Relaxed structures: P-3m1 PtSe2(0001) on C2/c Ta2O5(110)

6 cells of PtSe2(0001) on 2 of Ta2O5(110), with [11-20] along [1-12]; the film is strained by +3.7% and −2.2% in the plane and −0.8% along its normal. The learned potential PET-MAD placed the film on the substrate, for up to three pairs of terminations. DFT then relaxed up to 6 Å on each side of the interface, with the rest of the substrate held and the rest of the film rigid, and the same atoms of each slab alone.

The interface (80 O, 18 Pt, 36 Se and 32 Ta atoms), relaxed in r2SCAN+rVV10:
166
Lattice="3.9259 6.6548 0 -7.0959 6.6548 0 0 0 46.08" pbc="T T F"
O -4.446 6.513 6.697
O 1.065 6.514 6.697
O -3.42 3.45 6.83
O -5.005 10.105 6.83
Ta -4.952 8.278 7.343
Ta 0.559 8.278 7.343
O 0.434 1.407 7.85
O -0.37 3.926 7.751
O -1.151 8.062 7.85
O -1.955 10.581 7.751
Ta -4.222 5.003 7.939
Ta 1.289 5.003 7.939
O -3.758 8.418 8.707
O 1.752 8.418 8.707
O -2.66 5.627 8.787
O 2.851 5.627 8.787
Ta -0.527 2.69 9.172
Ta -2.112 9.345 9.172
O -5.375 5.959 9.263
O 0.136 5.959 9.263
O 1.294 3.523 9.599
O -0.291 10.177 9.599
O -1.499 3.858 10.333
Ta -1.422 6.007 10.308
O -3.084 10.512 10.333
Ta -3.007 12.662 10.308
O -0.115 1.186 10.411
O -1.7 7.841 10.411
O -4.534 8.22 11.33
O 0.977 8.22 11.33
Ta -3.314 3.437 11.377
O -3.206 5.546 11.429
O 2.304 5.546 11.429
Ta -4.899 10.092 11.377
O -5.976 5.787 12.109
O -0.465 5.787 12.109
O 0.659 3.413 12.369
O -0.926 10.068 12.369
Ta -4.188 6.854 12.595
Ta 1.323 6.854 12.595
O -2.096 3.611 12.878
O -3.681 10.266 12.878
O -2.659 7.561 13.347
O 2.852 7.561 13.347
Ta -0.567 4.319 13.63
Ta -2.152 10.973 13.63
O -5.414 7.76 13.856
O 0.097 7.76 13.856
O -4.29 5.385 14.116
O 1.221 5.385 14.116
O -1.535 5.638 14.764
O -3.12 12.293 14.764
Ta 0.153 1.094 14.889
O -0.207 2.971 14.938
Ta -1.432 7.749 14.889
O -1.792 9.626 14.938
O -2.963 3.305 15.794
Ta -3.323 5.182 15.843
Ta 2.188 5.182 15.843
O -4.548 9.96 15.794
O -3.22 7.293 15.968
O 2.291 7.293 15.968
O -5.976 7.546 16.616
O -0.465 7.546 16.616
O -4.852 5.171 16.876
O 0.659 5.171 16.876
Ta -4.187 8.612 17.102
Ta 1.323 8.612 17.102
O -2.096 5.37 17.385
O -3.681 12.025 17.385
O -1.074 2.665 17.854
O -2.659 9.319 17.854
Ta -6.078 6.077 18.137
Ta -0.568 6.077 18.137
O 1.682 2.863 18.363
O 0.097 9.518 18.363
O -4.29 7.144 18.623
O 1.221 7.144 18.623
O 0.039 0.732 19.288
O -1.543 7.395 19.289
Ta 0.149 2.851 19.368
O -0.22 4.724 19.426
Ta -1.445 9.51 19.363
O -1.808 11.382 19.43
O -3.027 5.074 20.342
O -1.656 2.417 20.41
O 2.467 5.06 20.366
Ta -3.308 6.915 20.395
Ta 2.195 6.897 20.393
O -3.248 9.087 20.431
O 1.055 2.718 21.128
O -0.533 9.4 21.126
O -4.871 6.96 21.421
O 0.638 6.971 21.426
Ta -2.649 3.556 21.567
Ta -4.23 10.226 21.624
O -0.514 0.589 21.912
O -2.089 7.258 21.916
O -1.029 4.464 22.171
O -2.623 11.115 22.214
Ta -6.039 7.868 22.738
Ta -0.521 7.872 22.758
O -3.659 4.815 22.92
O 1.777 4.78 22.965
O -4.387 8.964 23.026
O 1.135 8.981 23
Ta 0.11 4.549 23.586
Ta -1.375 11.222 23.566
O 0.23 2.656 23.9
O -1.328 9.33 23.907
O -5.804 6.421 24.009
O -0.32 6.447 24.039
Se -4.591 4.519 26.335
Se -0.835 4.471 26.323
Se -2.607 7.847 26.263
Se 1.143 7.851 26.294
Se -4.271 11.165 26.331
Se -6.272 7.843 26.395
Pt -2.69 5.683 27.555
Pt 1.001 5.666 27.607
Pt -4.396 8.977 27.631
Pt -0.731 8.963 27.56
Pt -0.975 2.319 27.654
Pt -2.441 12.318 27.662
Se -0.846 6.804 28.826
Se -2.827 3.475 28.883
Se 0.895 3.477 28.931
Se -4.471 6.791 28.884
Se 2.827 6.8 28.91
Se -2.522 10.083 28.908
Se 0.744 1.32 31.557
Se -4.641 4.647 31.557
Se -0.967 4.647 31.557
Se 2.707 4.647 31.557
Se -2.678 7.974 31.557
Se 0.996 7.974 31.557
Pt -1.069 2.451 32.848
Pt -2.78 5.778 32.848
Pt 0.894 5.778 32.848
Pt -4.491 9.105 32.848
Pt -0.817 9.106 32.848
Pt -2.528 12.433 32.848
Se -2.884 3.583 34.137
Se 0.79 3.583 34.137
Se -4.595 6.911 34.137
Se -0.921 6.911 34.137
Se 2.753 6.911 34.137
Se -2.632 10.238 34.137
Se 0.643 1.47 36.815
Se -4.742 4.798 36.815
Se -1.068 4.798 36.815
Se 2.606 4.798 36.815
Se -2.779 8.125 36.815
Se 0.895 8.125 36.815
Pt -1.176 2.607 38.089
Pt -2.887 5.935 38.089
Pt 0.787 5.935 38.089
Pt -4.598 9.262 38.089
Pt -0.924 9.262 38.089
Pt -2.635 12.59 38.089
Se -2.993 3.745 39.382
Se 0.681 3.745 39.382
Se -4.704 7.073 39.382
Se -1.03 7.073 39.382
Se 2.644 7.073 39.382
Se -2.741 10.4 39.382

The strained slab of P-3m1 PtSe2(0001) alone (18 Pt and 36 Se atoms), relaxed in r2SCAN+rVV10:
54
Lattice="3.9259 6.6548 0 -7.0959 6.6548 0 0 0 26.88" pbc="T T F"
Se -4.566 4.51 6.906
Se -0.892 4.51 6.907
Se -6.276 7.838 6.905
Se -2.603 7.838 6.906
Se 1.071 7.838 6.906
Se -4.314 11.166 6.907
Pt -0.998 2.32 8.199
Pt -2.71 5.647 8.199
Pt 0.964 5.647 8.199
Pt -4.42 8.976 8.199
Pt -0.746 8.975 8.199
Pt -2.457 12.303 8.199
Se -2.817 3.458 9.474
Se 0.856 3.458 9.474
Se -4.528 6.786 9.474
Se -0.855 6.785 9.473
Se 2.82 6.785 9.473
Se -2.565 10.113 9.474
Se 0.709 1.343 12.15
Se -4.676 4.671 12.15
Se -1.002 4.671 12.15
Se 2.672 4.671 12.15
Se -2.713 7.998 12.15
Se 0.961 7.998 12.15
Pt -1.104 2.474 13.441
Pt -2.815 5.802 13.441
Pt 0.859 5.802 13.441
Pt -4.526 9.129 13.441
Pt -0.852 9.129 13.441
Pt -2.563 12.457 13.441
Se -2.919 3.607 14.73
Se 0.755 3.607 14.73
Se -4.63 6.934 14.73
Se -0.956 6.934 14.73
Se 2.718 6.934 14.73
Se -2.667 10.262 14.73
Se 0.608 1.494 17.407
Se -4.777 4.821 17.407
Se -1.103 4.821 17.407
Se 2.571 4.821 17.407
Se -2.814 8.149 17.407
Se 0.86 8.149 17.407
Pt -1.211 2.631 18.682
Pt -2.922 5.959 18.682
Pt 0.752 5.959 18.682
Pt -4.633 9.286 18.682
Pt -0.959 9.286 18.682
Pt -2.67 12.613 18.682
Se -3.028 3.769 19.975
Se 0.646 3.769 19.975
Se -4.739 7.097 19.975
Se -1.065 7.097 19.975
Se 2.608 7.097 19.975
Se -2.776 10.424 19.975
